Relaxed structures: amorphous SiO2/HfO2 with an oxide layer of 75% Ga and 25% Lu

Each slab has the added oxide between SiO2 below and HfO2 above. Learned potentials melted, quenched and relaxed it. DFT then relaxed only its middle, for up to 12 steps.

A slab (Ga6Hf24Lu2O108Si24), relaxed in r2SCAN:
164
Lattice="10.5 0 0 0 10.5 0 0 0 29" pbc="T T F"
O 6.786 10.088 5.336
O 9.535 0.22 5.541
O 4.285 0.281 5.529
O 1.712 0.873 5.464
O 4.627 8.132 5.595
O 4.343 5.45 5.843
O 7.779 2.079 5.895
O 3.583 2.873 5.888
O 2.183 6.984 5.91
Si 5.308 9.598 5.946
Si 8.001 0.454 6.074
Si 3.167 1.306 6.096
O 9.868 6.897 6.22
Si 0.483 0.132 6.276
Si 3.774 6.914 6.307
O 8.024 4.979 6.487
O 0.832 9.074 6.549
Si 4.42 4.039 6.67
Si 0.841 7.464 6.698
Si 7.532 3.424 6.819
O 5.934 3.531 6.877
Si 8.569 6.41 7.109
O 7.524 7.674 7.351
O 5.565 9.463 7.543
O 7.997 10.326 7.603
O 0.487 0.898 7.722
O 3.092 1.121 7.702
O 3.866 6.94 7.951
Si 7.041 9.083 8.105
O 8.294 2.97 8.17
O 3.903 4.361 8.185
O 1.005 6.893 8.222
O 9.058 6.115 8.62
Si 1.804 0.98 8.667
Si 3.947 5.738 9.058
Si 10.47 6.346 9.342
O 1.923 10.114 9.509
O 1.743 2.213 9.667
Si 8.147 2.632 9.744
O 6.794 9.07 9.735
O 9.052 1.304 10.043
O 5.322 5.935 9.955
O 0.517 4.995 10.052
O 2.88 5.769 10.233
O 6.657 2.32 10.276
O 10.309 7.49 10.445
O 4.188 9.273 10.528
O 8.797 3.794 10.671
Si 2.722 9.809 10.874
Si 5.761 9.247 11.012
Si 1.768 4.997 11.081
Si 1.847 2.057 11.268
Si 9.559 0.829 11.478
O 7.452 5.872 11.467
Si 5.889 6.222 11.462
O 9.717 9.747 11.468
O 2.897 0.81 11.647
O 2.24 3.557 11.68
Si 0.136 8.463 11.67
O 1.714 8.876 11.71
O 0.455 1.549 11.862
O 5.812 7.832 11.882
O 5.948 0.018 12.009
Si 8.277 4.577 12
Ga 6.547 2.122 12.088
O 1.495 5.895 12.376
O 8.509 1.221 12.682
O 5.098 5.584 12.754
O 7.342 3.614 12.856
O 9.534 5.13 12.854
O 4.976 2.431 13.008
O 10.261 7.711 13.045
Si 0.175 6.164 13.31
Lu 4.343 0.478 13.593
O 3.686 8.829 13.561
Ga 4.594 3.975 14.034
Si 9.033 1.153 14.293
Hf 4.802 7.233 14.251
O 10.354 2.087 14.45
O 2.779 3.245 14.464
O 9.429 10.108 14.541
O 3.748 5.623 14.844
O 0.701 5.993 14.794
O 2.544 0.406 14.878
Ga 2.492 9.046 15.047
Ga 2.096 4.902 15.094
O 7.836 1.647 15.213
O 6.431 7.368 15.2
O 5.352 0.388 15.49
Hf 1.443 2.018 15.55
O 5.507 3.583 15.6
O 3.897 8.241 16.01
O 1.079 8.434 16.065
Ga 10.084 9.555 16.121
O 1.084 3.925 16.341
Hf 6.293 2.041 16.353
O 0.514 0.613 16.709
Hf 4.664 9.879 17.134
Lu 7.133 7.489 17.168
O 8.813 9.03 17.343
O 8.153 5.621 17.748
O 2.825 5.823 17.739
O 4.93 1.327 17.928
O 2.271 2.32 17.927
O 7.445 2.814 17.873
O 2.81 9.59 17.898
O 6.092 9.081 18.012
Hf 1.859 7.723 18.051
Hf 1.389 4.351 18.233
Ga 6.704 4.559 18.405
O 5.728 6.249 18.413
O 0.437 6.254 18.504
Hf 1.409 0.404 18.556
O 0.502 9.027 18.933
O 10.203 3.829 19.141
O 10.121 0.919 19.25
O 5.117 3.922 19.154
Hf 3.859 2.343 19.319
Hf 9.024 9.508 19.342
Hf 8.733 2.363 19.427
Hf 4.065 5.812 19.385
Hf 9.222 5.799 19.399
O 2.697 4.144 19.841
O 2.853 7.438 19.778
O 8.317 7.631 19.782
O 7.784 0.592 19.887
O 2.724 0.804 19.984
O 7.835 4.245 19.966
O 3.932 2.395 21.549
O 9.183 2.391 21.546
O 3.933 5.894 21.548
O 9.182 5.89 21.546
O 3.932 9.392 21.548
O 9.181 9.389 21.547
O 1.404 2.391 21.745
O 6.655 2.39 21.743
O 1.404 5.893 21.743
O 6.653 5.89 21.741
O 1.404 9.393 21.744
O 6.653 9.391 21.742
Hf 2.516 0.642 22.032
Hf 7.766 0.641 22.028
Hf 2.517 4.144 22.032
Hf 7.768 4.141 22.028
Hf 2.518 7.643 22.031
Hf 7.766 7.641 22.029
Hf 5.181 2.391 23.134
Hf 10.43 2.39 23.132
Hf 5.18 5.89 23.132
Hf 10.429 5.89 23.132
Hf 5.181 9.39 23.133
Hf 10.431 9.39 23.133
O 3.883 0.644 23.506
O 9.132 0.643 23.504
O 3.883 4.147 23.508
O 9.133 4.142 23.505
O 3.884 7.644 23.507
O 9.133 7.641 23.504
O 1.075 0.64 23.556
O 6.325 0.64 23.555
O 1.074 4.141 23.554
O 6.325 4.14 23.554
O 1.075 7.641 23.556
O 6.326 7.64 23.552

A slab (Ga6Hf24Lu2O108Si24), relaxed in r2SCAN:
164
Lattice="10.5 0 0 0 10.5 0 0 0 28" pbc="T T F"
O 10.209 9.089 5.046
O 7.659 10.104 5.036
O 9.969 1.146 5.133
O 5.078 9.391 5.111
O 5.818 1.536 5.151
O 4.571 6.675 5.227
O 2.568 8.235 5.246
O 1.618 2.688 5.396
Si 6.171 0 5.612
O 4.926 4.071 5.598
O 2.42 5.132 5.638
Si 9.177 10.267 5.566
Si 4.148 8.184 5.7
O 7.561 3.459 5.786
Si 1.2 8.951 5.76
O 1.77 10.483 5.772
Si 0.911 1.338 5.902
Si 6.017 2.934 5.99
Si 4.015 5.354 6.015
Si 1.333 4.062 6.231
O 10.188 4.301 6.238
Si 8.727 3.839 6.875
O 0.701 8.116 7.064
O 6.209 0.022 7.242
O 9.097 10.41 7.206
O 4.386 8.223 7.323
O 0.667 1.459 7.502
O 5.759 2.565 7.561
O 4.184 5.686 7.624
O 8.077 5.046 7.736
O 8.884 2.545 7.848
O 1.819 3.884 7.753
Si 9.695 1.157 8.092
Si 5.887 1.155 8.352
Si 4.749 7.035 8.383
O 6.361 6.863 8.594
Si 0.97 7.788 8.599
O 1.393 6.244 8.837
O 2.232 8.789 8.957
O 4.491 0.977 9.137
Si 1.358 4.629 9.108
Si 7.383 5.696 9.059
O 7.074 0.917 9.483
O 10.309 4.312 9.522
O 9.802 0.731 9.6
O 10.365 8.296 9.685
O 4.092 7.301 9.854
O 8.608 6.195 10.014
O 6.533 4.691 10.082
O 2.309 3.995 10.242
Si 3.058 8.48 10.318
Si 4.234 0.765 10.724
Si 9.63 5.148 10.761
O 3.914 9.697 10.928
Si 7.103 0.701 11.099
Si 10.048 1.091 11.129
Si 0.297 8.639 11.224
O 3.034 1.659 11.255
O 0.521 2.324 11.378
O 1.864 8.161 11.401
O 5.598 1.18 11.518
Si 2.059 2.93 11.451
O 8.503 1.508 11.66
O 8.554 4.269 11.687
Si 6.915 4.634 11.671
O 0.294 5.594 11.732
O 0.177 10.214 11.701
O 7.27 9.812 11.915
O 9.731 7.917 12.183
O 6.656 5.965 12.529
O 6.454 3.372 12.612
O 2.239 3.632 12.851
Ga 8.124 2.88 13.423
Lu 0.74 4.815 13.626
Si 9.749 7.804 13.788
Hf 7.065 9.872 13.888
O 9.869 3.153 13.98
O 5.161 10.262 14.12
O 9.09 6.399 14.232
O 7.398 1.346 14.266
O 0.748 8.028 14.392
O 9.08 9.228 14.374
Hf 7.018 6.034 14.5
Lu 5.451 2.675 14.697
O 5.186 4.996 14.942
O 6.766 8.02 14.908
O 7.539 4.05 15.005
O 2.146 4.984 15.215
Ga 0.306 9.648 15.188
O 0.693 0.887 15.305
O 3.439 7.713 15.292
Ga 4.225 9.367 15.345
O 3.647 1.949 15.432
Ga 3.732 5.938 15.413
Ga 10.059 2.273 15.539
O 2.66 9.873 16.232
O 7.227 6.128 16.687
Hf 2.42 1.372 16.769
O 0.808 2.949 16.794
O 5.449 9.375 16.794
O 6.167 2.408 16.86
O 8.769 2.38 16.877
O 0.328 9.189 16.951
O 0.642 6.328 17.069
O 8.133 9.908 17.093
Hf 7.405 4.182 17.161
Hf 2.093 7.962 17.16
Hf 7.073 8.129 17.184
Hf 1.963 4.705 17.255
O 3.311 6.144 17.29
Ga 7.513 1.052 17.646
O 3.283 3.288 17.767
O 3.748 0.881 18.257
O 8.984 4.494 18.326
O 8.761 7.824 18.403
Hf 4.93 2.588 18.579
Hf 10.164 2.592 18.609
O 3.224 8.458 18.613
Hf 9.82 9.624 18.59
Hf 9.996 6.273 18.664
Hf 4.71 9.638 18.664
O 0.953 1.03 18.795
O 6.249 4.147 18.832
O 6.199 0.904 19.014
O 8.907 0.999 18.961
O 0.919 4.455 19.044
O 6.212 8.197 18.965
O 0.754 7.966 19.075
O 5.017 2.705 20.685
O 10.267 2.703 20.681
O 5.021 6.204 20.684
O 10.272 6.206 20.683
O 5.02 9.706 20.685
O 10.27 9.707 20.684
O 2.295 2.705 20.883
O 7.546 2.704 20.88
O 2.299 6.203 20.881
O 7.548 6.204 20.878
O 2.298 9.705 20.881
O 7.547 9.704 20.887
Hf 1.185 0.953 21.166
Hf 6.435 0.954 21.17
Hf 1.185 4.454 21.168
Hf 6.434 4.454 21.167
Hf 1.187 7.954 21.167
Hf 6.436 7.954 21.169
Hf 3.77 2.704 22.272
Hf 9.022 2.703 22.268
Hf 3.773 6.202 22.271
Hf 9.021 6.203 22.269
Hf 3.772 9.704 22.27
Hf 9.024 9.703 22.272
O 5.068 0.956 22.643
O 10.32 0.955 22.64
O 5.068 4.453 22.641
O 10.317 4.454 22.638
O 5.069 7.952 22.641
O 10.319 7.955 22.639
O 2.627 0.955 22.694
O 7.878 0.956 22.696
O 2.626 4.455 22.696
O 7.876 4.454 22.691
O 2.628 7.955 22.693
O 7.878 7.951 22.695

A slab (Ga6Hf24Lu2O108Si24), relaxed in r2SCAN:
164
Lattice="10.5 0 0 0 10.5 0 0 0 29" pbc="T T F"
O 7.376 3.233 5.095
O 6.539 0.26 5.503
Si 7.037 1.801 5.88
O 9.09 5.178 5.995
O 6.461 5.6 6.049
Si 7.638 4.477 6.136
O 8.537 1.467 6.408
O 4.227 7.091 6.509
O 10.352 9.984 6.465
O 5.668 2.308 6.62
O 6.605 8.215 6.568
O 0.634 2.072 6.688
O 10.481 7.232 6.723
Si 6.073 9.755 6.72
Si 5.798 6.813 6.878
O 4.453 9.65 6.857
Si 9.944 0.983 6.995
O 2.06 8.692 6.99
O 3.15 3.108 7.085
O 0.946 4.693 7.097
Si 10.15 5.696 7.121
Si 0.469 8.68 7.24
Si 3.575 8.362 7.327
Si 1.544 3.213 7.426
O 7.687 3.846 7.634
Si 4.573 2.698 7.746
O 6.627 10.364 8.135
O 5.784 6.479 8.485
O 9.738 0.863 8.595
O 9.519 5.755 8.614
O 4.537 1.378 8.702
O 5.279 3.87 8.661
O 0.088 8.867 8.822
O 3.736 7.984 8.916
O 1.504 2.949 9.014
Si 6.876 3.673 9.018
Si 5.978 0.838 9.267
O 6.969 2.111 9.471
Si 10.417 10.271 9.627
Si 4.915 7.156 9.7
O 1.403 0.401 9.925
O 7.714 4.517 10.107
Si 9.063 5.488 10.102
Si 1.56 1.963 10.283
O 5.776 8.189 10.594
O 5.71 0.233 10.717
O 10.459 4.867 10.672
O 4.417 6.06 10.798
O 9.627 10.001 11.008
O 2.884 2.347 11.126
O 0.265 2.336 11.229
O 8.631 6.583 11.184
Si 5.418 9.423 11.589
Si 0.163 3.831 11.853
O 3.91 9.371 12.189
Si 4.736 5.665 12.359
Si 2.927 3.15 12.539
O 4.142 4.179 12.605
Ga 8.054 5.638 12.624
Si 9.738 10.152 12.632
O 9.285 3.933 12.749
O 1.541 4.038 12.678
O 6.276 5.565 12.805
O 6.456 9.413 12.841
O 0.755 0.036 13.051
O 8.756 0.824 13.171
O 9.38 8.746 13.389
O 4.079 6.705 13.453
O 3.053 2.029 13.701
Ga 3.532 8.465 13.701
Ga 9.19 2.42 13.841
O 8.656 6.246 14.189
Si 6.362 9.469 14.449
Hf 1.813 0.781 14.51
Si 8.881 7.788 14.597
O 0.347 2.27 14.736
O 4.943 8.814 14.922
O 2.298 9.198 14.927
O 6.525 0.416 15.098
O 7.939 3.016 15.057
O 7.394 8.36 15.071
Lu 5.202 6.781 15.681
O 9.845 7.713 15.876
O 3.156 6.593 16.086
Ga 8.002 4.411 16.306
Hf 7.503 1.498 16.412
O 2.037 1.302 16.497
O 6.637 5.519 16.488
Ga 2.408 8.21 16.56
O 9.401 1.114 16.679
O 9.775 4.655 16.72
Hf 0.467 2.674 16.769
Hf 9.781 6.64 17.56
O 7.517 3.128 17.682
O 1.239 7.212 17.742
O 3.478 9.188 17.765
O 1.538 4.01 17.862
O 4.937 6.976 17.933
O 7.201 0.303 18.02
Lu 2.978 5.66 18.138
O 4.684 4.319 18.21
O 8.673 8.497 18.174
O 0.889 9.711 18.259
Hf 2.567 0.455 18.426
O 4.664 1.134 18.404
Hf 9.475 0.02 18.562
O 0.584 1.702 18.563
Ga 6.185 5.664 18.567
O 8.1 5.884 18.675
Si 6.048 0.625 19.118
Hf 4.519 8.244 19.576
O 8.868 1.499 19.678
Hf 4.534 3.056 19.722
Hf 8.047 3.26 19.727
O 10.163 6.881 19.694
Hf 1.167 8.265 19.725
O 2.783 1.94 19.82
Hf 1.189 3.261 19.781
O 2.879 7.118 19.792
Hf 8.242 7.645 19.916
O 6.313 1.94 20.027
O 6.264 7.199 19.995
O 5.939 9.817 20.054
O 9.848 4.119 20.164
O 2.826 4.432 20.196
O 6.298 4.434 20.174
O 2.788 9.709 20.18
O 9.781 9.446 20.282
O 1.048 3.225 21.861
O 4.542 3.226 21.86
O 8.045 3.23 21.855
O 1.043 8.476 21.858
O 4.551 8.477 21.856
O 8.042 8.478 21.858
O 8.046 0.506 22.042
O 4.545 5.753 22.049
O 1.044 0.501 22.058
O 4.548 0.501 22.051
O 1.048 5.751 22.053
O 8.045 5.754 22.051
Hf 2.796 4.636 22.345
Hf 6.294 4.638 22.34
Hf 9.795 4.639 22.341
Hf 2.795 9.889 22.341
Hf 6.298 9.886 22.34
Hf 9.793 9.888 22.342
Hf 1.045 1.974 23.445
Hf 4.547 1.971 23.442
Hf 8.045 1.972 23.437
Hf 1.046 7.222 23.441
Hf 4.547 7.222 23.441
Hf 8.044 7.223 23.442
O 2.795 3.264 23.819
O 6.294 3.263 23.811
O 9.794 3.266 23.812
O 2.796 8.515 23.81
O 6.295 8.514 23.816
O 9.79 8.515 23.813
O 2.797 0.823 23.868
O 6.3 0.821 23.865
O 9.79 0.824 23.868
O 2.797 6.074 23.869
O 6.294 6.072 23.868
O 9.795 6.074 23.867

A slab (Ga6Hf24Lu2O108Si24), relaxed in r2SCAN:
164
Lattice="10.5 0 0 0 10.5 0 0 0 29" pbc="T T F"
O 6.931 1.698 5.355
O 6.355 4.455 5.585
O 7.755 9.486 5.579
O 8.863 3.273 5.704
O 6.727 7.056 5.854
O 9.401 7.14 5.942
Si 7.271 3.165 5.999
Si 6.895 0.259 6.157
O 0.881 2.665 6.192
Si 8.002 7.991 6.241
O 5.298 10.439 6.159
O 4.234 6.1 6.269
Si 5.842 5.8 6.4
O 1.516 6.285 6.408
O 3.029 1.208 6.777
Si 10.006 3.238 6.841
O 3.01 3.944 6.8
Si 10.464 6.344 6.948
Si 2.876 5.554 6.993
Si 2.219 2.569 7.111
O 10.113 4.796 7.287
Si 4.367 0.51 7.362
O 7.133 3.147 7.612
O 7.339 0.576 7.715
O 8.03 8.326 7.826
O 6.109 5.636 7.987
O 9.803 2.257 8.16
O 5.075 1.674 8.265
O 4.183 9.731 8.325
O 10.271 7.116 8.372
Si 6.678 1.872 8.482
O 2.779 5.827 8.593
O 1.797 2.549 8.691
Si 8.895 7.682 9.031
Si 0.438 1.914 9.32
Si 6.157 6.455 9.385
O 5.243 7.805 9.505
O 7.749 6.642 9.685
Si 4.471 9.202 9.805
O 0.989 0.493 9.938
O 7.018 2.058 10.015
Si 3.599 5.335 9.952
O 3.408 3.747 10.186
O 5.222 5.455 10.248
O 9.23 8.62 10.319
O 10.209 2.576 10.579
O 3.045 9.395 10.579
O 5.474 10.074 10.714
Si 2.105 0.131 11.11
O 2.92 6.175 11.139
O 2.903 1.545 11.506
Si 6.729 2.225 11.597
Si 3.645 2.995 11.594
O 9.986 4.801 11.741
O 5.238 2.794 11.908
Si 9.566 3.246 11.856
Si 8.82 8.654 11.924
O 7.953 3.194 12.073
O 7.197 8.687 12.103
Si 6.138 9.917 12.196
O 6.933 0.822 12.346
O 1.47 10.061 12.481
O 9.322 7.244 12.598
O 3.063 4.092 12.712
Si 2.776 5.735 12.701
O 9.384 9.898 12.73
Si 10.178 5.922 12.871
O 1.248 6.325 12.959
O 10.254 2.502 13.155
O 5.029 9.707 13.358
O 3.641 6.741 13.634
Ga 0.026 0.435 13.662
Lu 2.161 8.535 14.126
O 9.718 5.214 14.289
Ga 9.537 3.065 14.818
O 1.421 0.008 14.884
O 9.33 1.108 15.034
O 6.233 1.35 14.965
O 2.34 5.225 15.195
O 0.552 7.787 15.236
Ga 5.213 9.886 15.178
O 3.061 2.677 15.535
O 7.953 3.348 15.699
O 3.966 8.491 15.737
Lu 4.102 6.279 15.767
O 0.56 3.237 15.855
Hf 9.776 6.507 15.895
O 6.92 9.517 15.868
Hf 5.092 2.447 16.031
Si 2.051 3.893 15.956
Ga 2.33 0.917 16.102
O 5.44 4.498 16.115
O 7.75 6.6 16.094
O 4.121 0.515 16.329
Hf 7.826 1.003 16.314
Ga 7.248 4.811 16.59
O 9.844 5.098 17.329
O 2.777 6.762 17.547
Hf 7.303 8.332 17.489
O 1.619 1.556 17.643
O 6.152 1.819 17.554
O 2.107 4.172 17.579
O 5.532 7.046 17.553
O 9.16 2.085 17.71
O 9.451 7.683 17.701
O 2.015 9.371 17.798
O 8.366 10.118 17.851
Hf 3.912 8.505 18.037
Hf 0.301 3.233 18.067
O 5.829 9.463 18.322
Ga 0.474 8.565 18.384
O 7.386 4.962 18.468
O 4.163 4.718 19.227
Hf 2.404 5.631 19.161
Hf 9.305 5.997 19.16
Hf 2.102 0.519 19.3
Hf 5.472 0.792 19.26
Hf 9.148 0.814 19.279
Hf 5.696 5.903 19.261
O 0.394 4.669 19.524
O 0.224 9.994 19.487
O 3.788 9.953 19.469
O 0.552 7.177 19.628
O 7.515 7.262 19.611
O 3.844 1.894 19.68
O 3.959 7.244 19.727
O 7.35 1.573 19.822
O 0.376 2.009 19.75
O 2.17 0.775 21.37
O 5.673 0.775 21.37
O 9.168 0.769 21.367
O 2.165 6.024 21.368
O 5.671 6.026 21.365
O 9.174 6.019 21.366
O 2.171 3.3 21.559
O 5.67 3.301 21.556
O 9.17 3.295 21.562
O 2.171 8.55 21.56
O 9.172 8.546 21.559
O 5.67 8.552 21.557
Hf 3.919 7.435 21.849
Hf 7.419 7.433 21.847
Hf 0.421 2.181 21.851
Hf 3.92 2.184 21.851
Hf 7.419 2.182 21.852
Hf 0.42 7.43 21.852
Hf 5.67 4.769 22.947
Hf 2.17 4.768 22.95
Hf 9.171 4.767 22.951
Hf 2.171 10.017 22.952
Hf 5.671 10.018 22.951
Hf 9.17 10.015 22.951
O 0.418 0.807 23.322
O 3.921 0.809 23.322
O 7.421 0.809 23.326
O 0.418 6.057 23.327
O 3.919 6.059 23.318
O 7.42 6.06 23.318
O 0.422 3.616 23.377
O 3.921 3.619 23.377
O 7.417 3.619 23.377
O 0.421 8.866 23.378
O 3.921 8.867 23.378
O 7.419 8.867 23.374

A slab (Ga6Hf24Lu2O108Si24), relaxed in r2SCAN:
164
Lattice="10.5 0 0 0 10.5 0 0 0 29" pbc="T T F"
O 0.493 5.216 5.263
O 2.573 7.153 5.451
O 10.473 7.84 5.706
O 10.097 2.412 5.867
Si 1.056 6.641 5.889
O 5.292 7.533 5.971
O 3.752 9.564 6.003
O 7.954 8.522 6.116
Si 0.107 3.94 6.255
O 7.368 5.939 6.331
Si 3.743 7.962 6.303
O 5.491 1.182 6.47
Si 6.806 7.455 6.586
O 10.063 10.273 6.593
O 2.925 1.389 6.742
Si 9.496 8.738 6.658
Si 4.159 0.345 6.895
O 8.011 1.134 7.003
Si 9.605 1.288 6.975
O 1.523 3.655 6.959
O 6.892 3.44 7.123
O 9.396 4.462 7.193
Si 6.64 1.864 7.4
Si 7.82 4.749 7.356
O 1.114 6.364 7.481
Si 2.595 2.684 7.633
O 3.295 7.754 7.867
O 3.906 3.559 7.952
O 6.683 7.696 8.198
O 9.544 8.254 8.22
O 5.128 5.672 8.42
O 4.412 10.347 8.431
O 10.08 1.79 8.469
Si 2.109 6.927 8.613
O 7.615 5.301 8.875
O 6.284 1.548 8.966
O 2.072 2.208 9.069
Si 4.027 4.717 9.073
Si 6.416 6.373 9.083
O 2.698 5.604 9.341
O 1.309 7.894 9.602
Si 5.172 0.632 9.712
Si 0.553 2.156 9.686
Si 10.182 7.829 9.652
O 0.135 3.663 10.088
O 9.852 6.323 10.228
O 4.594 4.221 10.452
O 4.205 1.594 10.598
O 6.338 6.724 10.64
O 9.69 9.029 10.572
O 0.312 1.03 10.851
O 5.921 10.261 10.867
Si 10.254 4.938 11.011
Si 4.408 2.966 11.445
Si 9.875 10.337 11.486
O 8.366 0.412 11.675
O 1.066 5.207 11.93
O 9.002 4.384 11.954
Si 6.97 10.204 12.13
O 5.847 3 12.179
Si 6.192 7.272 12.164
O 3.07 3.273 12.294
Ga 7.122 4.254 12.394
O 7.094 8.604 12.411
O 4.665 7.519 12.52
O 10.416 9.732 12.861
Si 2.05 4.38 12.971
O 6.868 6.012 13.039
O 6.676 0.471 13.573
O 0.928 3.363 13.667
Ga 9.584 3.773 13.864
O 2.845 5.398 13.891
O 7.648 3.604 14.013
Hf 3.649 7.683 14.23
Si 0.632 9.574 14.307
O 1.484 8.172 14.438
O 1.588 0.324 14.455
Ga 7.597 1.86 14.583
O 9.482 2.01 14.647
O 9.528 5.387 14.637
Ga 7.739 5.949 14.809
O 4.365 9.45 14.769
Ga 0.89 1.891 14.934
O 8.436 7.628 14.985
O 4.667 6.613 15.343
Ga 5.672 10.484 15.329
O 9.945 9.504 15.462
Lu 0.227 6.837 15.694
O 6.302 1.697 15.883
Si 8.522 8.857 15.999
O 7.14 9.692 16.125
Lu 3.611 4.987 16.202
O 1.881 2.476 16.261
O 7.056 5.359 16.306
O 1.61 5.52 16.264
O 8.618 8.435 17.556
O 5.198 3.932 17.789
O 3.413 6.554 17.759
O 0.286 7.177 17.812
O 5.233 0.285 17.919
O 0.188 0.697 17.909
Hf 6.353 2.121 18.067
Hf 1.277 2.339 18.146
O 2.677 3.989 18.121
O 0.118 4.059 18.082
Hf 6.651 5.502 18.192
O 5.953 7.461 18.229
Hf 1.579 5.705 18.399
Hf 6.809 9.327 18.437
O 7.797 0.781 18.522
O 7.684 3.556 18.621
O 8.306 5.96 19.221
O 3.052 9.032 19.291
O 2.815 1.851 19.405
Hf 4.166 7.362 19.437
Hf 9.575 7.615 19.416
Hf 9.576 0.318 19.489
Hf 3.98 0.2 19.569
Hf 4.028 3.945 19.581
Hf 9.351 4.156 19.571
O 8.201 9.12 19.846
O 5.412 2.206 19.893
O 5.456 5.504 19.944
O 10.379 2.245 19.978
O 2.905 5.71 20.018
O 0.186 5.766 20.035
O 0.233 9.201 20.009
O 5.5 9.249 20.041
O 9.527 3.933 21.649
O 9.524 7.432 21.65
O 4.275 0.434 21.657
O 9.526 0.431 21.653
O 4.276 3.938 21.659
O 4.275 7.434 21.66
O 6.805 0.43 21.843
O 6.806 3.93 21.844
O 1.555 0.431 21.856
O 1.557 3.929 21.853
O 1.556 7.432 21.855
O 6.802 7.428 21.851
Hf 0.443 2.18 22.138
Hf 5.691 2.18 22.134
Hf 0.443 5.68 22.135
Hf 5.688 5.678 22.142
Hf 0.442 9.18 22.138
Hf 5.69 9.18 22.137
Hf 3.03 0.43 23.244
Hf 8.276 0.428 23.235
Hf 3.028 3.93 23.245
Hf 8.278 3.928 23.234
Hf 3.028 7.431 23.246
Hf 8.279 7.427 23.236
O 4.326 2.184 23.611
O 9.574 2.183 23.609
O 4.325 5.681 23.621
O 9.574 5.678 23.606
O 4.327 9.183 23.615
O 9.575 9.177 23.609
O 1.883 2.181 23.67
O 7.132 2.178 23.658
O 1.882 5.681 23.665
O 7.133 5.676 23.664
O 1.884 9.181 23.669
O 7.134 9.181 23.659

A slab (Ga6Hf24Lu2O108Si24), relaxed in r2SCAN:
164
Lattice="10.5 0 0 0 10.5 0 0 0 29" pbc="T T F"
O 1.396 0.926 5.383
O 4.021 1.155 5.425
O 2.792 8.955 5.43
O 6.609 2.054 5.579
O 0.823 3.657 5.689
Si 2.76 0.124 5.844
O 9.337 1.757 5.831
O 4.261 6.503 5.88
O 4.731 3.863 5.954
Si 0.438 2.083 6.074
Si 5.057 2.26 6.112
O 1.676 6.366 6.278
Si 2.963 7.455 6.261
O 9.622 5.495 6.49
Si 7.914 2.068 6.584
Si 0.707 5.04 6.627
Si 5.08 5.308 6.679
O 6.716 5.609 6.691
O 8.079 3.522 7.288
Si 8.201 5.135 7.26
O 2.84 0.066 7.463
O 0.707 1.94 7.656
O 5.08 1.998 7.724
O 3.342 8.028 7.738
O 7.493 1.018 7.775
O 5.368 9.921 8.038
O 1.086 4.467 8.14
O 4.499 5.243 8.208
Si 3.788 9.513 8.231
Si 6.01 0.874 8.454
O 8.447 5.785 8.717
Si 0.792 3.009 8.858
O 9.669 8.053 9.611
O 2.07 2.667 9.831
Si 4.332 5.605 9.758
O 3.512 9.588 9.821
O 10.031 2.831 9.855
Si 8.976 6.615 9.977
O 5.895 1.114 10.054
O 4.352 7.146 10.117
O 10.177 0.199 10.155
O 2.885 5.084 10.249
O 5.448 4.819 10.622
Si 9.898 9.225 10.736
O 10.093 5.777 10.819
Si 4.262 8.577 10.836
Si 9.751 1.593 10.911
O 7.65 6.914 10.866
O 5.844 8.97 10.9
Si 2.569 3.686 10.97
O 8.176 1.459 11.056
Si 6.658 1.407 11.467
Si 7.149 8.286 11.577
O 0.693 8.882 11.622
O 8.491 9.217 11.601
O 3.806 3.203 11.873
Si 5.251 3.992 12.005
O 1.361 4.063 12.015
O 6.37 2.864 12.08
Si 0.522 5.483 12.102
O 3.34 8.561 12.177
O 10.387 1.769 12.367
O 1.591 6.624 12.446
Si 1.792 8.229 12.611
O 6.297 0.402 12.712
O 6.564 7.901 13.017
O 5.347 4.915 13.299
O 10.139 5.088 13.383
Lu 0.53 2.857 13.968
O 1.435 8.649 14.117
Si 6.369 0.564 14.339
O 1.924 1.304 14.584
Ga 9.177 6.076 14.626
Si 6.95 8.085 14.559
Ga 6.391 4.968 14.746
O 8.519 7.759 14.669
O 7.697 1.338 14.75
O 5.045 1.311 14.899
O 8.104 4.693 15.085
O 6.477 9.564 15.09
Ga 1.214 10.137 15.113
O 6.071 6.955 15.33
O 2.984 6.403 15.719
O 9.985 2.619 15.831
Hf 3.45 1.448 16.021
O 10.343 5.893 15.984
O 10.089 10.158 16.03
Ga 8.905 1.159 16.052
O 2.715 10.056 16.236
O 5.493 4.657 16.26
Ga 4.631 6.461 16.391
Ga 1.391 6.652 16.422
O 2.381 3.068 16.555
Lu 9.547 4.222 17.253
O 1.12 8.085 17.605
O 8.178 0.385 17.706
O 7.778 2.941 17.683
O 4.658 8.159 17.7
O 4.52 0.296 17.827
O 4.615 2.899 17.922
O 1.227 5.326 17.946
O 7.899 5.551 17.927
O 8.035 8.353 17.889
Hf 2.911 4.128 18.148
O 4.403 5.583 18.098
Hf 9.831 9.454 18.085
O 1.098 0.123 18.186
Hf 6.297 4.211 18.174
Hf 2.833 9.446 18.198
Hf 6.324 9.374 18.189
O 9.966 2.695 19.031
Hf 8.088 1.714 19.334
Hf 8.119 6.82 19.427
Hf 4.612 1.575 19.464
O 2.635 2.66 19.485
Hf 1.016 6.673 19.494
O 9.91 7.996 19.517
Hf 0.963 1.519 19.557
Hf 4.543 6.898 19.578
O 2.775 7.938 19.59
O 6.339 2.738 19.75
O 6.286 8.032 19.677
O 6.347 0.197 19.757
O 2.957 0.146 19.928
O 9.682 0.212 19.88
O 6.258 5.473 19.914
O 9.798 5.526 19.936
O 2.795 5.408 19.994
O 1.05 1.344 21.585
O 4.56 1.344 21.587
O 8.05 1.344 21.588
O 1.055 6.595 21.585
O 4.558 6.593 21.586
O 8.052 6.594 21.586
O 1.055 4.064 21.774
O 4.557 4.063 21.776
O 8.059 4.064 21.778
O 1.05 9.315 21.788
O 4.554 9.314 21.785
O 8.048 9.313 21.787
Hf 2.806 5.178 22.063
Hf 6.307 5.181 22.063
Hf 9.806 5.179 22.064
Hf 2.802 10.426 22.069
Hf 6.302 10.431 22.074
Hf 9.799 10.427 22.071
Hf 1.053 2.591 23.168
Hf 4.554 2.592 23.17
Hf 8.054 2.593 23.172
Hf 1.051 7.838 23.174
Hf 4.553 7.839 23.174
Hf 8.049 7.838 23.175
O 2.803 1.292 23.541
O 9.8 1.293 23.544
O 2.802 6.539 23.541
O 6.303 6.541 23.545
O 9.803 6.541 23.543
O 6.303 1.296 23.551
O 2.803 3.734 23.588
O 6.305 3.738 23.589
O 9.807 3.736 23.594
O 2.802 8.982 23.597
O 6.299 8.985 23.603
O 9.798 8.982 23.599
